Relaxed structures from a DFT study of one Zn atom on free-standing pristine monolayer 1T-HfSe2

They can include metastable forms and reference structures, such as a clean host or a free molecule. Learned potentials proposed many of the starting structures, and made any amorphous part.

A slab (Hf16Se32Zn), relaxed in r2SCAN+rVV10:
49
Lattice="15.019 0 0 -7.5095 13.0068 0 0 0 17" pbc="T T F"
Se 0.944 2.702 6.722
Se 4.707 2.718 6.691
Se 8.435 2.718 6.688
Se 12.195 2.704 6.728
Se 6.571 5.946 6.691
Se -0.94 5.951 6.706
Se 2.821 5.959 6.69
Se 10.319 5.959 6.691
Se -2.828 9.22 6.703
Se 0.947 9.219 6.706
Se 4.703 9.213 6.722
Se 8.439 9.213 6.725
Se -4.699 12.473 6.725
Se -0.94 12.472 6.691
Se 2.817 12.475 6.728
Se 6.571 12.465 6.81
Hf -0.939 1.724 8.235
Hf 2.897 1.674 8.229
Hf 10.24 1.675 8.231
Hf 6.57 8.035 8.23
Hf -0.942 8.131 8.227
Hf -6.491 11.335 8.24
Hf 4.607 11.332 8.235
Hf 6.568 1.627 8.296
Hf -2.826 4.909 8.274
Hf 0.947 4.907 8.275
Hf 4.691 4.879 8.295
Hf 8.446 4.879 8.296
Hf -4.677 8.111 8.273
Hf 2.795 8.107 8.275
Hf -2.792 11.376 8.273
Hf 0.906 11.374 8.274
Se 4.684 0.543 9.827
Se 8.452 0.542 9.823
Se 2.81 3.791 9.825
Se 10.327 3.79 9.824
Se -2.804 7.056 9.827
Se 0.921 7.056 9.829
Se 4.693 7.052 9.824
Se 8.443 7.053 9.827
Se -0.942 10.281 9.827
Se -0.941 3.802 9.857
Se 6.568 3.795 9.86
Se -4.69 10.295 9.858
Se 2.807 10.294 9.857
Se 1.044 0.61 9.957
Se 12.094 0.604 9.959
Se 6.564 10.171 9.957
Zn 6.572 12.464 10.312

A slab (Hf16Se32Zn), relaxed in r2SCAN+rVV10:
49
Lattice="15.019 0 0 -7.5095 13.0068 0 0 0 17" pbc="T T F"
Se 0.942 2.714 5.71
Se 4.691 2.712 5.719
Se 8.447 2.709 5.719
Se 12.197 2.718 5.71
Se -0.939 5.965 5.718
Se 2.815 5.961 5.718
Se 6.571 5.966 5.72
Se 10.323 5.962 5.718
Se -2.817 9.212 5.719
Se 0.937 9.215 5.718
Se 4.69 9.205 5.71
Se 8.449 9.208 5.711
Se -4.686 12.47 5.711
Se -0.941 12.466 5.718
Se 2.809 12.469 5.71
Se 6.569 12.465 5.703
Hf -0.939 1.63 7.252
Hf 2.806 1.623 7.276
Hf 6.57 1.629 7.274
Hf 10.323 1.622 7.273
Hf 0.935 4.884 7.272
Hf 4.687 4.872 7.274
Hf 8.446 4.881 7.275
Hf 12.198 4.874 7.272
Hf -4.696 8.133 7.273
Hf -0.946 8.129 7.276
Hf 2.816 8.134 7.272
Hf 6.563 8.128 7.276
Hf -2.822 11.387 7.273
Hf 0.933 11.378 7.271
Hf 4.69 11.386 7.253
Hf 8.441 11.375 7.252
Se 0.926 0.538 8.822
Se 4.69 0.542 8.829
Se 8.449 0.544 8.828
Se 12.212 0.535 8.821
Se -0.941 3.785 8.824
Se 2.815 3.795 8.83
Se 6.569 3.794 8.83
Se 10.326 3.794 8.829
Se -2.818 7.047 8.829
Se 0.938 7.044 8.828
Se 4.693 7.05 8.829
Se 8.445 7.046 8.829
Se -4.704 10.302 8.825
Se -0.939 10.3 8.829
Se 2.821 10.302 8.824
Se 6.571 10.313 8.822
Zn 6.557 12.467 11.297

A slab (Hf16Se32Zn), relaxed in r2SCAN+rVV10:
49
Lattice="15.019 0 0 -7.5095 13.0068 0 0 0 17" pbc="T T F"
Se 0.892 2.738 5.737
Se 4.659 2.738 5.737
Se 8.406 2.731 5.746
Se 12.164 2.731 5.747
Se -0.981 5.985 5.745
Se 2.775 5.986 5.746
Se 6.531 5.984 5.744
Se 10.286 5.987 5.746
Se -2.854 9.229 5.736
Se 0.898 9.236 5.745
Se 4.652 9.237 5.745
Se 8.407 9.229 5.736
Se -4.734 12.488 5.727
Se -0.971 12.491 5.737
Se 2.774 12.489 5.746
Se 6.523 12.492 5.737
Hf 6.527 1.647 7.303
Hf 10.286 1.65 7.302
Hf 14.042 1.646 7.304
Hf 2.777 1.651 7.277
Hf 0.9 4.897 7.298
Hf 4.655 4.902 7.299
Hf 8.41 4.899 7.3
Hf 12.164 4.901 7.302
Hf -0.978 8.152 7.3
Hf 2.775 8.152 7.302
Hf 6.532 8.153 7.298
Hf 10.284 8.155 7.302
Hf -2.854 11.402 7.275
Hf 0.901 11.405 7.3
Hf 4.656 11.403 7.299
Hf 8.409 11.404 7.277
Se 0.912 0.557 8.847
Se 4.64 0.557 8.848
Se -4.734 10.336 8.847
Se 8.405 0.564 8.857
Se 12.164 0.565 8.857
Se -0.978 3.816 8.857
Se 2.775 3.807 8.851
Se 6.529 3.816 8.855
Se 10.284 3.817 8.857
Se -2.857 7.071 8.856
Se 0.897 7.069 8.855
Se 4.654 7.068 8.855
Se 8.409 7.071 8.855
Se -0.989 10.326 8.85
Se 2.775 10.322 8.855
Se 6.538 10.325 8.851
Zn -4.742 12.489 11.273

A slab (Hf16Se32Zn), relaxed in r2SCAN+rVV10:
49
Lattice="15.019 0 0 -7.5095 13.0068 0 0 0 17" pbc="T T F"
Se 4.712 2.752 6.541
Se 12.124 2.752 6.541
Se 8.418 9.172 6.451
Se 0.907 9.256 6.545
Se -4.661 12.532 6.478
Se 6.477 12.533 6.481
Se 0.907 2.704 6.573
Se 8.418 2.741 6.585
Se 6.555 5.941 6.55
Se 10.28 5.941 6.552
Se -0.978 5.988 6.552
Se 2.793 5.988 6.552
Se -2.877 9.269 6.571
Se 4.693 9.269 6.571
Se -0.935 12.533 6.557
Se 2.752 12.533 6.555
Hf 8.417 11.4 7.716
Hf 2.879 1.709 8.079
Hf 13.956 1.709 8.08
Hf 0.908 4.901 8.092
Hf 4.655 4.907 8.129
Hf 12.18 4.907 8.13
Hf 6.532 8.054 8.066
Hf 10.302 8.054 8.066
Hf -0.967 8.155 8.096
Hf 2.782 8.154 8.096
Hf 0.908 11.406 8.136
Hf -2.753 11.458 8.083
Hf 4.567 11.459 8.083
Hf 6.569 1.67 8.176
Hf 10.266 1.671 8.177
Hf 8.417 4.875 8.172
Se 0.909 0.589 9.639
Se -4.712 10.314 9.63
Se 6.529 10.314 9.63
Se 4.643 0.556 9.692
Se 8.417 0.554 9.734
Se 12.193 0.555 9.692
Se -0.964 3.816 9.671
Se 2.78 3.816 9.672
Se 6.529 3.83 9.716
Se 10.305 3.83 9.718
Se -2.855 7.081 9.677
Se 0.908 7.071 9.662
Se 4.671 7.081 9.677
Se 8.418 7.099 9.68
Se -0.979 10.321 9.674
Se 2.795 10.321 9.673
Zn 8.419 11.413 10.549
